Relaxed surfaces of Au2Ga (Cmc21)

Miller indices refer to the conventional cell with roughly a = 3.2 Å, b = 17.9 Å, c = 6.9 Å. A slab's termination, or an adsorbate's site, needn't be the most stable one. Unless it was free, the lattice is the bulk crystal's, which may come from another functional.

A (131) slab (32 Au and 16 Ga atoms), relaxed in PBEsol with the first 22 atoms held:
48
Lattice="7.6247 0 0 2.1253 9.9435 0 0 0 24.0551" pbc="T T F"
Au 6.344 5.421 10.036
Au 4.13 0.194 10.312
Au 5.941 2.564 10.428
Au 1.026 3.593 10.354
Ga 4.961 7.63 10.402
Au 3.432 5.339 10.476
Ga 3.338 2.674 11.129
Au 1.42 0.752 11.18
Au 2.532 7.969 11.311
Ga 6.442 0.124 11.512
Au 7.245 7.666 11.64
Ga 7.356 5.024 12.415
Au 4.927 4.094 12.688
Au 7.234 2.266 13.006
Au 4.838 8.811 12.964
Au 4.524 1.237 13.08
Au 2.016 4.012 13.129
Ga 3.544 6.303 13.055
Ga 1.921 1.348 13.782
Au 2.129 9.369 13.832
Au 8.739 6.642 13.963
Ga 7.15 8.741 14.164
Au 7.65 6.612 7.542
Ga 2.529 7.353 7.5
Au 7.243 3.856 7.728
Au 2.25 4.796 7.818
Au 4.878 6.551 7.832
Ga 6.43 8.92 7.778
Au 5.358 1.436 7.875
Ga 4.686 3.945 7.996
Ga 7.88 1.482 8.448
Au 2.745 2.115 8.393
Au 4.018 9.336 8.559
Au 8.8 9.065 8.881
Ga 8.746 6.307 9.91
Au 5.853 6.422 14.05
Ga 5.901 3.337 15.212
Au 3.435 2.612 15.516
Au 3.385 7.646 15.681
Au 5.711 0.796 15.786
Ga 2.067 4.824 15.816
Au 0.596 2.561 15.906
Au 5.164 9.848 16.038
Au 4.479 5.173 16.301
Au 7.314 5.309 16.325
Ga 0.467 0.056 16.457
Au 8.296 7.996 16.517
Ga 5.806 7.436 16.724

A (170) slab (48 Au and 24 Ga atoms), relaxed in PBEsol with the first 26 atoms held:
72
Lattice="6.8799 0 0 0 14.5404 0 0 0 26.1546" pbc="T T F"
Ga 5.012 4.882 11.004
Ga 1.572 7.058 11.13
Au 3.105 3.148 11.448
Au 4.103 7.416 11.594
Au 0.004 11.547 11.564
Au 2.221 9.704 11.867
Ga 1.344 13.885 11.902
Ga 4.784 9.995 12.243
Au 5.661 14.175 12.277
Au 0.663 1.924 12.551
Au 3.444 12.332 12.58
Au 6.545 6.191 12.697
Ga 5.012 2.282 13.014
Ga 1.572 4.457 13.141
Au 3.105 0.548 13.458
Au 4.103 4.815 13.604
Au 0.004 8.947 13.575
Au 2.221 7.104 13.878
Ga 1.344 11.285 13.912
Ga 4.784 7.394 14.253
Au 5.661 11.575 14.287
Au 3.444 9.732 14.59
Au 0.663 13.864 14.561
Au 6.545 3.591 14.707
Ga 5.012 14.222 15.024
Ga 1.572 1.857 15.151
Ga 1.244 5.491 7.181
Au 0.623 3.088 7.4
Au 3.264 4.009 7.369
Au 2.763 1.321 7.603
Ga 5.096 2.38 7.901
Ga 2.067 13.433 7.985
Au 4.527 13.835 7.97
Au 0.036 0.509 8.208
Au 5.652 5.104 8.261
Ga 0.445 9.903 8.361
Au 6.757 12.319 8.51
Au 0.486 7.309 8.601
Ga 4.865 7.637 8.849
Au 4.824 10.401 8.991
Au 2.656 8.88 9.063
Au 3.054 5.795 9.427
Ga 1.347 2.044 9.853
Au 2.361 11.719 9.878
Ga 4.794 12.697 10.272
Au 5.616 2.083 10.427
Au 3.309 0.429 10.54
Au 0.694 4.508 10.502
Au 6.542 8.804 10.811
Au 3.102 12.476 15.343
Au 6.749 6.31 15.615
Au 4.134 2.231 15.653
Au 2.176 4.656 15.728
Ga 1.354 8.582 15.883
Ga 4.787 4.695 16.301
Au 5.801 9.56 16.277
Au 6.494 0.944 16.727
Au 6.096 12.399 17.091
Au 1.384 10.879 17.163
Ga 1.425 13.642 17.305
Au 3.317 8.96 17.644
Au 3.925 13.971 17.553
Ga 3.885 11.377 17.794
Au 2.212 1.635 17.894
Au 3.476 6.23 17.947
Au 1.087 7.444 18.184
Ga 5.507 7.846 18.169
Ga 1.656 4.359 18.254
Au 6.202 5.418 18.551
Au 6.704 2.73 18.786
Au 4.063 3.651 18.755
Ga 4.684 1.248 18.973

A (112) slab (40 Au and 20 Ga atoms), relaxed in PBEsol with the first 19 atoms held:
60
Lattice="9.0434 0 0 -1.1946 9.4403 0 0 0 25.5197" pbc="T T F"
Au 5.773 0.975 11.021
Au 1.205 2.185 11.018
Ga 4.18 7.83 11.055
Au 1.899 9.348 11.343
Au 2.076 6.447 11.821
Ga 3.072 4.039 12.043
Ga 7.11 4.716 12.43
Ga 0.739 0.259 12.71
Au 7.815 2.131 12.745
Au 4.756 6.058 12.866
Au -0.563 7.01 12.915
Au 6.046 8.738 12.969
Ga 4.777 0.603 13.41
Au 5.176 3.188 13.376
Au 0.608 4.398 13.374
Au 2.496 2.121 13.699
Au 1.478 8.66 14.176
Ga 2.474 6.252 14.398
Ga 6.513 6.929 14.786
Au -0.195 2.488 7.473
Au 0.497 8.504 7.714
Ga 7.182 9.391 7.67
Au 2.313 1.74 7.82
Au 7.517 6.686 7.82
Ga 2.947 9.318 7.911
Au 6.723 4.107 7.967
Ga 0.44 5.007 7.962
Au 6.19 1.41 8.079
Au 2.488 6.765 8.449
Ga 4.773 5.548 8.566
Au 5.127 8.097 8.657
Au 2.54 4.192 9.389
Ga 3.748 1.942 9.828
Ga 7.795 2.562 9.974
Ga 0.193 7.592 10.19
Au 7.265 9.366 10.376
Au 5.355 3.888 10.527
Au -0.001 4.831 10.567
Au 6.669 6.577 10.672
Ga 0.147 2.408 15.081
Au 7.239 4.267 15.122
Au 6.587 1.407 15.165
Au 4.141 8.206 15.182
Au 7.746 9.199 15.314
Au 4.623 5.209 15.524
Au 0.091 6.321 15.542
Au 2.087 4.017 15.998
Ga 4.353 2.603 16.298
Au 2.116 1.25 16.516
Ga 2.51 8.861 17.265
Au 8.549 1.922 17.589
Ga -0.086 4.508 17.61
Au 7.023 6.307 17.597
Au 0.067 8.219 17.586
Au 2.039 6.19 17.732
Au 5.757 0.939 17.804
Au 6.341 3.607 17.828
Au 4.556 7.581 18.006
Ga 6.707 8.911 18.063
Ga 4.364 5.093 18.178

A (152) slab (48 Au and 24 Ga atoms), relaxed in PBEsol with the first 28 atoms held:
72
Lattice="9.5156 0 0 -3.8389 10.6948 0 0 0 26.1877" pbc="T T F"
Au 7.031 1.852 10.922
Ga 4.377 2.342 10.934
Au -1.594 4.621 11.062
Au 1.399 7.825 11.174
Ga 6.813 6.989 11.37
Ga 0.92 5.139 11.564
Au 0.254 2.399 11.701
Au 4.299 7.651 11.657
Ga 3.026 9.962 11.738
Au -1.097 9.231 11.978
Au 5.679 10.16 12.185
Au 2.75 3.681 12.692
Au 4.76 0.532 12.898
Ga 2.107 1.021 12.91
Au 5.651 3.301 13.038
Au -0.872 6.505 13.15
Ga 4.543 5.669 13.346
Ga -1.35 3.819 13.54
Au 2.029 6.33 13.633
Au 7.499 1.079 13.677
Ga 0.755 8.642 13.714
Au 6.147 7.911 13.954
Au 3.409 8.84 14.161
Au 0.48 2.361 14.668
Au -1.349 9.907 14.875
Ga 5.513 10.396 14.886
Au 3.38 1.981 15.014
Au 6.373 5.184 15.126
Ga 1.826 10.376 7.443
Ga 2.065 1.996 7.656
Au 1.987 7.878 7.917
Au -0.668 10.412 7.865
Au 4.651 2.246 8.008
Au 7.324 1.432 8.062
Au 4.767 4.994 8.118
Ga 5.046 7.509 8.216
Ga 7.02 3.876 8.441
Au -0.009 3.123 8.609
Au -2.188 6.39 8.751
Au 0.526 5.741 9.026
Ga -0.316 8.205 9.1
Au 3.84 9.519 9.151
Au -2.779 9.08 9.524
Ga -0.216 0.732 9.591
Au 2.563 3.721 9.629
Ga 3.015 6.297 9.695
Au 1.107 10.521 10.167
Au 2.283 0.851 10.284
Au 5.044 4.971 10.893
Ga 2.171 4.327 15.302
Ga 5.872 2.485 15.58
Au -0.306 5.046 15.583
Au 1.639 10.535 15.555
Au 4.015 6.654 15.742
Ga -1.517 7.37 15.848
Au 1.196 7.486 16.05
Au 7.939 1.276 16.629
Au 4.164 4.04 16.947
Ga 3.484 0.293 17.253
Au -3.049 10.67 17.343
Au 5.899 7.963 17.401
Au 2.064 2.357 17.61
Au 6.828 3.664 17.638
Ga -0.243 3.331 17.795
Au 1.663 5.119 17.838
Ga 4.063 9.735 17.927
Au 1.58 9.498 18.112
Au -1.118 8.722 18.156
Au -1.322 5.916 18.35
Ga 5.481 5.69 18.417
Au 3.337 7.259 18.42
Ga 0.795 7.22 19.005

A (171) slab (48 Au and 24 Ga atoms), relaxed in PBEsol with the first 28 atoms held:
72
Lattice="7.6247 0 0 -2.6656 13.6686 0 0 0 25.8361" pbc="T T F"
Au 4.962 13.25 10.946
Au 4.524 1.542 10.956
Ga 4.961 8.474 10.969
Ga 2.359 12.543 11.008
Au -0.391 2.52 11.287
Ga 1.921 1.372 11.645
Au 4.927 4.328 11.703
Ga -0.268 5.291 11.812
Au 2.532 8.434 11.938
Au -1.37 10.82 11.859
Au 2.016 4.082 12.077
Au -0.38 8.027 12.124
Ga 3.544 6.222 12.899
Ga 0.942 10.29 12.938
Au 3.546 10.998 12.875
Au 0.442 12.959 12.885
Au 5.817 0.268 13.216
Au 3.51 2.076 13.633
Ga -2.162 12.789 13.575
Ga 5.939 3.039 13.742
Au 4.838 8.568 13.788
Au 1.115 6.182 13.867
Au 0.599 1.829 14.007
Au 5.828 5.774 14.053
Ga 2.127 3.97 14.828
Au 2.129 8.745 14.805
Au -0.975 10.707 14.815
Ga -0.475 8.038 14.867
Ga 0.222 13.322 7.433
Ga 4.75 6.053 7.753
Au 2.675 7.61 7.758
Ga 2.486 10.191 7.829
Au 0.234 8.833 7.952
Au 2.653 12.719 8.002
Au -2.176 13.05 8.128
Au 4.187 1.704 8.15
Au 5.143 8.685 8.232
Ga 6.638 1.427 8.66
Au 5.899 3.942 8.747
Au 1.499 1.994 8.84
Ga -1.147 10.831 8.788
Au 0.895 4.7 9.42
Ga 3.336 3.735 9.459
Au 6.345 6.535 9.772
Ga 1.147 7.41 9.891
Au 4.02 10.747 9.912
Au 0.02 13.024 10.113
Au 3.42 6.229 10.226
Au 1.072 10.345 10.273
Au 1.684 11.678 15.047
Au 3.593 6.515 15.536
Ga 4.375 0.597 15.593
Ga 4.088 10.489 15.574
Au -0.278 4.025 15.696
Au -0.842 13.396 15.66
Au 4.42 3.759 15.822
Au 3.82 12.945 16.584
Ga 0.334 1.529 16.829
Ga 5.645 6.738 17.348
Au -0.274 8.923 17.338
Au -1.713 11.287 17.443
Ga 2.173 8.031 17.468
Au 5.565 1.673 17.616
Au 0.493 6.187 17.638
Au 2.249 10.585 17.552
Au 4.521 8.959 17.728
Au 2.785 1.212 17.806
Au 1.377 3.628 17.925
Ga 0.559 12.369 17.863
Au 3.29 5.733 18.15
Au 6.067 4.356 18.162
Ga 3.816 3.315 18.724

A (130) slab (32 Au and 16 Ga atoms), relaxed in PBEsol with the first 18 atoms held:
48
Lattice="6.8799 0 0 0 10.1681 0 0 0 25.5427" pbc="T T F"
Au 5.661 3.728 10.638
Au 0.004 1.032 11.023
Au 6.545 8.322 11.306
Au 3.105 5.033 11.362
Au 3.444 2.155 11.645
Au 2.221 9.628 12.03
Ga 4.784 10.042 12.26
Ga 1.572 6.905 12.4
Au 4.103 7.417 12.683
Au 0.663 4.345 12.859
Ga 5.012 4.857 13.143
Ga 1.344 1.719 13.283
Au 5.661 2.134 13.513
Au 0.004 9.607 13.897
Au 3.105 3.44 14.237
Au 6.545 6.728 14.181
Au 3.444 0.561 14.52
Au 2.221 8.034 14.904
Ga 1.309 4.715 7.546
Au 0.64 7.207 7.473
Ga 5.124 7.791 7.594
Au 5.615 5.028 7.961
Au 0.073 2.54 8.088
Au 3.146 6.438 8.446
Au 6.601 9.866 8.386
Au 3.379 3.596 8.643
Ga 4.769 1.433 8.917
Au 2.221 1 9.187
Ga 1.665 8.533 9.426
Au 4.142 9.069 9.727
Au 0.677 5.899 10.145
Ga 5.008 6.443 10.302
Ga 1.346 3.265 10.377
Ga 1.568 5.319 15.241
Ga 4.786 8.497 15.166
Au 4.117 5.863 15.398
Au 0.702 2.693 15.816
Ga 5.105 3.228 16.116
Au 5.661 0.594 16.356
Ga 1.329 0.16 16.626
Au 6.819 8.166 16.9
Au 6.586 5.323 17.097
Au 3.161 1.896 17.157
Au 3.513 9.222 17.455
Au 2.175 6.734 17.582
Ga 1.684 3.971 17.949
Ga 4.749 7.047 17.997
Au 4.079 4.555 18.07

A (111) slab (32 Au and 16 Ga atoms), relaxed in PBEsol with the first 19 atoms held:
48
Lattice="7.6247 0 0 0.7084 9.0156 0 0 0 25.9528" pbc="T T F"
Ga 0.504 0.701 11.047
Au 2.004 7.106 10.995
Ga 4.522 3.325 11.584
Au 6.92 7.894 11.661
Ga 0.71 4.736 11.819
Au 2.093 2.517 12.119
Ga 4.316 7.392 12.162
Au 6.806 2.568 12.564
Au 5.906 5.327 12.588
Au 4.4 0.863 12.961
Au 2.994 5.134 12.992
Au 2.399 8.917 13.334
Au 0.588 6.618 13.92
Ga 6.712 0.213 13.972
Ga 3.106 2.837 14.51
Au 5.503 7.407 14.586
Ga 6.918 4.248 14.745
Au 0.676 2.029 15.045
Ga 2.899 6.904 15.088
Au 4.367 0.929 7.555
Au 6.99 1.389 7.832
Ga 1.874 1.025 7.938
Au 0.982 7.821 8.074
Au 3.716 7.628 8.183
Au 1.062 3.443 8.519
Ga 2.316 5.589 8.715
Ga 6.143 3.642 8.842
Ga 6.175 7.933 8.822
Au 3.679 3.138 9.111
Au 7.413 5.764 9.668
Au 4.591 5.713 10.031
Au 5.655 1.245 10.332
Au 2.951 0.472 10.379
Au 5.407 2.082 15.333
Au 4.579 4.808 15.552
Au 1.637 4.644 15.7
Au 3.057 0.297 15.886
Au 1.079 8.542 16.487
Au 6.921 6.345 16.784
Ga 6.094 8.739 17.345
Ga 1.737 2.179 17.547
Au 4.231 6.946 17.55
Au 6.91 1.773 17.837
Ga 1.725 6.537 17.945
Au 4.162 1.883 17.977
Ga 5.611 4.134 18.067
Au 3.17 4.439 18.237
Au 0.424 4.299 18.357

A (131) slab (32 Au and 16 Ga atoms), relaxed in PBEsol with the first 17 atoms held:
48
Lattice="7.6247 0 0 2.1253 9.9435 0 0 0 24.556" pbc="T T F"
Ga 1.921 1.348 10.856
Au 2.129 9.369 10.906
Au 8.739 6.642 11.037
Ga 7.15 8.741 11.238
Au 5.828 6.339 11.367
Ga 5.939 3.697 12.141
Au 3.51 2.767 12.415
Au 5.817 0.939 12.733
Au 3.421 7.484 12.69
Ga 2.127 4.977 12.781
Au 5.233 9.853 12.807
Au 0.599 2.685 12.855
Ga 0.504 0.021 13.508
Au 8.336 8.042 13.559
Au 7.323 5.315 13.69
Ga 5.733 7.414 13.89
Au 4.411 5.012 14.019
Au 3.736 0.087 7.565
Ga 2.981 2.537 7.589
Au 5.546 2.497 7.631
Ga 4.877 7.495 7.595
Au 3.298 5.102 7.71
Au 6.104 5.211 7.688
Au 8.181 3.284 7.809
Au 7.384 7.76 7.763
Ga 6.348 0.103 7.886
Au 1.163 0.627 8.284
Au 2.492 7.866 8.353
Ga 8.518 5.684 8.511
Au 4.78 3.978 9.926
Au 4.483 1.129 10.122
Au 4.809 8.733 10.075
Au 7.079 2.151 10.215
Ga 3.569 6.26 10.198
Au 1.814 3.949 10.329
Ga 4.425 2.02 14.696
Au 1.934 1.282 15.278
Au 1.96 6.226 15.443
Ga 8.3 3.599 15.555
Au 6.742 1.311 15.771
Au 3.753 8.48 15.799
Au 6.343 9.549 15.952
Ga 8.797 8.678 16.084
Au 6.845 6.735 16.223
Au 3.091 3.732 16.298
Au 5.942 3.989 16.305
Ga 4.37 6.084 16.536
Ga 4.549 1.837 17.482

A (061) slab (64 Au and 32 Ga atoms), relaxed in PBEsol with the first 40 atoms held:
96
Lattice="6.5737 0 0 -1.6434 22.4739 0 0 0 24.6161" pbc="T T F"
Ga 0 4.335 10.41
Ga 3.287 4.335 10.41
Au 1.643 14.85 10.367
Au 4.93 14.85 10.367
Au 1.643 6.427 10.862
Au 4.93 6.427 10.862
Au 1.643 10.095 11.045
Au 4.93 10.095 11.045
Au 0 12.482 11.107
Au 3.287 12.482 11.107
Au 0 17.044 11.447
Au 3.287 17.044 11.447
Ga 1.643 0.327 11.598
Ga 4.93 0.327 11.598
Ga 1.643 19.076 11.55
Ga 4.93 19.076 11.55
Au 1.643 2.884 12.061
Au 4.93 2.884 12.061
Au 0 8.113 12.555
Au 3.287 8.113 12.555
Ga 0 14.648 12.557
Ga 3.287 14.648 12.557
Au 0 5.175 12.914
Au 3.287 5.175 12.914
Ga 0 10.654 13.133
Ga 3.287 10.654 13.133
Au 1.643 21.169 13.09
Au 4.93 21.169 13.09
Au 1.643 12.746 13.585
Au 4.93 12.746 13.585
Au 1.643 16.413 13.767
Au 4.93 16.413 13.767
Au 0 18.801 13.829
Au 3.287 18.801 13.829
Au 1.643 0.888 14.17
Au 4.93 0.888 14.17
Ga 0 2.92 14.273
Ga 3.287 2.92 14.273
Ga 1.643 6.645 14.32
Ga 4.93 6.645 14.32
Ga 2.965 20.033 7.125
Ga 1.774 15.79 7.191
Au 1.047 18.225 7.155
Au 4.589 21.991 7.262
Au 3.031 3.216 7.498
Au 4.042 14.764 7.547
Au 3.758 17.501 7.459
Ga 0.086 20.629 7.463
Au 1.889 22.437 7.524
Ga 5.203 1.948 7.569
Au 0.405 3.769 7.728
Ga 1.399 1.292 7.799
Ga -0.205 6.792 7.795
Ga 4.903 12.312 7.817
Au 2.143 5.881 8.127
Au 0.1 14.123 8.206
Au 5.356 9.09 8.301
Au 4.729 5.072 8.39
Au 1.396 8.576 8.59
Au 0.468 11.252 8.575
Ga 2.389 13.086 8.589
Ga -0.683 16.646 8.563
Au 3.231 10.698 8.75
Au -0.143 19.068 9.483
Au 3.27 19.187 9.547
Ga 3.508 8.096 9.722
Au 3.308 1.71 9.952
Au -0.035 1.755 9.959
Au 1.577 21.336 10.143
Au 4.953 21.415 10.117
Au 4.859 9.191 14.684
Au 1.695 9.263 14.737
Au 3.325 14.432 15.113
Au -0.132 14.555 15.242
Ga 2.813 21.128 15.543
Au 0.081 5.207 15.926
Au -0.164 11.289 15.854
Au 3.444 11.409 15.886
Au 5.023 19.923 15.883
Au 3.208 4.915 15.966
Ga -0.438 17.333 16.065
Au 1.451 2.746 16.422
Au 5.136 2.985 16.437
Au 1.339 19.16 16.359
Au 6.396 0.35 16.472
Ga 1.577 13.039 16.456
Au 3.463 0.861 16.621
Au 1.735 16.11 16.637
Ga 3.529 17.924 16.622
Ga -0.017 8.886 16.84
Ga 0.25 21.441 16.815
Au 4.732 7.099 16.863
Au 1.848 7.17 16.891
Ga 4.977 13.116 17.1
Ga 3.311 9.234 17.185
Au 4.599 15.665 17.214

A (011) slab (64 Au and 32 Ga atoms), relaxed in PBEsol with the first 36 atoms held:
96
Lattice="6.5737 0 0 0 19.0699 0 0 0 27.0531" pbc="T T F"
Au 0 6.428 11.308
Au 3.287 6.428 11.308
Au 0 1.932 11.377
Au 3.287 1.932 11.377
Ga 1.643 4.14 11.497
Ga 4.93 4.14 11.497
Au 1.643 8.894 11.665
Au 4.93 8.894 11.665
Ga 1.643 12.341 12.013
Ga 4.93 12.341 12.013
Au 0 17.232 12.128
Au 3.287 17.232 12.128
Au 1.643 14.89 12.671
Au 4.93 14.89 12.671
Ga 1.643 0.227 12.765
Ga 4.93 0.227 12.765
Au 0 10.522 13.413
Au 3.287 10.522 13.413
Ga 0 7.795 13.527
Ga 3.287 7.795 13.527
Au 1.643 5.6 13.646
Au 4.93 5.6 13.646
Au 1.643 2.697 13.699
Au 4.93 2.697 13.699
Au 1.643 17.204 14.516
Au 4.93 17.204 14.516
Au 1.643 12.708 14.585
Au 4.93 12.708 14.585
Ga 0 14.916 14.705
Ga 3.287 14.916 14.705
Au 0 0.6 14.873
Au 3.287 0.6 14.873
Ga 0 4.047 15.221
Ga 3.287 4.047 15.221
Au 1.643 8.938 15.336
Au 4.93 8.938 15.336
Ga 0.201 0.781 7.101
Ga 6.375 5.239 7.064
Au 1.297 3.081 7.537
Au 1.823 18.055 7.6
Au 4.587 18.533 7.6
Au 5.051 13.818 7.899
Au 6.291 16.39 8.039
Ga 6.52 11.891 8.103
Au 1.393 14.113 8.085
Au 3.455 15.996 8.12
Ga 3.145 12.21 8.174
Au 1.97 6.009 8.297
Au 1.661 10.078 8.385
Ga 2.81 1.293 8.565
Au 5.247 2.02 8.692
Au 4.767 6.383 8.72
Au 5.056 9.634 8.716
Ga 0.299 7.857 8.957
Au 3.348 3.965 9.435
Ga 3.05 8.185 9.37
Au 6.522 4.287 9.584
Ga 1.576 16.175 10.039
Ga 4.922 16.096 10.268
Au 5.074 18.749 10.307
Au 1.534 18.847 10.275
Au 3.265 13.913 10.417
Au 3.321 11.007 10.53
Au 6.535 13.913 10.519
Au 0.009 11.011 10.596
Au 0.042 6.592 15.825
Au 3.253 6.569 15.824
Ga 3.315 10.864 16.086
Ga 6.548 10.916 16.084
Au 4.975 2.228 16.609
Au 1.581 2.324 16.65
Ga 1.657 18.608 16.7
Ga 4.887 18.567 16.719
Au 3.305 13.358 16.785
Au 6.521 13.483 16.838
Au 1.753 15.751 16.928
Au 4.802 15.783 16.931
Au 3.414 4.475 17.782
Au 6.38 4.541 17.785
Au 3.013 8.461 17.9
Au 0.24 8.573 17.868
Ga 4.931 6.693 17.954
Ga 1.632 6.262 18.219
Au 0.023 17.399 18.417
Au 3.216 17.644 18.596
Au 2.904 11.091 18.666
Au 0.166 11.301 18.664
Ga 3.292 2.293 18.964
Au 1.423 0.63 19.082
Au 5.095 0.552 19.126
Ga 4.903 9.663 19.089
Au 1.74 13.57 19.118
Au 4.706 13.106 19.206
Ga 6.506 2.644 19.333
Ga 6.324 15.051 19.29
Ga 3.485 15.346 19.522

A (111) slab (32 Au and 16 Ga atoms), relaxed in PBEsol with the first 19 atoms held:
48
Lattice="7.6247 0 0 0.7084 9.0156 0 0 0 25.3356" pbc="T T F"
Ga 5.939 3.813 10.625
Au 0.712 8.382 10.701
Ga 2.127 5.224 10.86
Au 3.51 3.004 11.16
Ga 5.733 7.88 11.203
Au 0.599 3.056 11.605
Au 7.323 5.815 11.628
Au 5.817 1.351 12.001
Au 4.411 5.622 12.032
Au 3.107 0.389 12.375
Ga 0.504 0.701 13.013
Au 2.004 7.106 12.961
Ga 4.522 3.325 13.55
Au 6.92 7.894 13.626
Ga 0.71 4.736 13.785
Au 2.093 2.517 14.085
Ga 4.316 7.392 14.128
Au 6.806 2.568 14.53
Au 5.906 5.327 14.554
Ga 3.159 1.514 7.271
Au 4.479 8.022 7.536
Au 1.895 8.856 7.714
Ga 7.228 4.19 7.859
Ga 3.482 5.685 7.884
Ga 7.033 8.322 8.095
Au 4.775 3.405 8.207
Au 1.983 3.501 8.464
Au 1.09 6.28 8.671
Au 7.22 1.833 9.031
Au 5.849 6.07 9.045
Au 4.628 0.865 9.475
Ga 1.912 1.195 10.041
Au 3.353 7.577 10.208
Au 4.475 0.828 14.763
Au 3.055 5.139 14.861
Au 2.392 8.889 15.203
Au 0.54 6.546 15.687
Ga 6.672 0.217 16.071
Ga 3.111 3.13 16.732
Au 0.803 2.058 16.943
Au 5.536 2.326 17.099
Ga 7.252 4.387 17.179
Au 3.337 0.567 17.388
Au 4.823 5.028 17.355
Au 6.204 7.487 17.497
Au 1.993 5.276 17.635
Au 1.434 8.171 17.798
Ga 3.73 7.175 18.098

A (113) slab (48 Au and 24 Ga atoms), relaxed in PBEsol with the first 29 atoms held:
72
Lattice="9.0434 0 0 -1.7919 11.8891 0 0 0 25.3468" pbc="T T F"
Ga 3.072 4.27 10.605
Au 3.093 0.082 10.738
Ga 3.582 10.426 10.756
Ga 7.11 5.011 10.851
Au -0.563 7.356 10.871
Au 4.756 6.412 11.011
Au 7.815 2.539 11.672
Au 0.608 4.886 11.838
Au 1.478 9.222 11.781
Ga 0.739 0.697 12.008
Au 5.176 3.7 12.08
Ga 2.474 6.906 12.475
Au 5.449 11.695 12.452
Ga 4.777 1.173 12.626
Au 2.496 2.718 12.608
Ga 6.513 7.647 12.721
Au -1.161 9.992 12.742
Au 4.158 9.048 12.882
Au 7.218 5.175 13.542
Au 0.01 7.522 13.709
Au 0.881 11.858 13.651
Ga 0.141 3.333 13.878
Au 4.579 6.336 13.951
Au 6.644 2.442 14.322
Ga 1.877 9.542 14.346
Ga 4.18 3.809 14.496
Au 1.899 5.354 14.478
Au 0.034 0.738 14.612
Ga 5.916 10.283 14.591
Ga 6.81 11.269 7.144
Au 6.719 1.125 7.638
Au 0.428 1.83 7.681
Ga 7.546 3.546 7.822
Au 7.19 8.8 7.906
Ga 2.681 11.753 7.854
Au 0.17 11.432 8.049
Ga 0.206 7.317 8.26
Au 4.692 10.189 8.28
Au 0.576 4.761 8.53
Au 6.824 6.09 8.476
Au 3.281 2.046 8.605
Ga 4.688 7.669 8.76
Au 1.997 9.249 8.752
Au 5.403 3.706 9.177
Au 2.209 6.65 9.824
Au 8.454 0.017 9.889
Ga -0.446 9.896 9.995
Au 1.1 2.563 10.181
Au 5.719 1.106 10.258
Au 6.086 9.175 10.674
Au 3.585 11.556 14.579
Au 2.126 2.503 15.356
Au -0.539 9.942 15.369
Au 6.695 7.682 15.496
Au 2.791 7.723 15.764
Ga -0.326 5.973 15.949
Au 6.439 4.7 16.253
Ga 3.234 0.341 16.411
Au 4.842 2.407 16.602
Ga 7.373 1.748 16.859
Au -0.054 3.689 17.01
Ga 4.59 6.209 16.965
Au 6.492 11.186 17.121
Au 4.868 8.888 17.224
Au 2.106 5.532 17.376
Au 0.452 7.896 17.381
Au 3.802 11.647 17.357
Au 1.024 1.279 17.719
Ga 2.452 9.516 17.717
Ga 2.735 3.182 17.933
Au 0.182 10.633 17.997
Ga 7.269 8.849 18.059
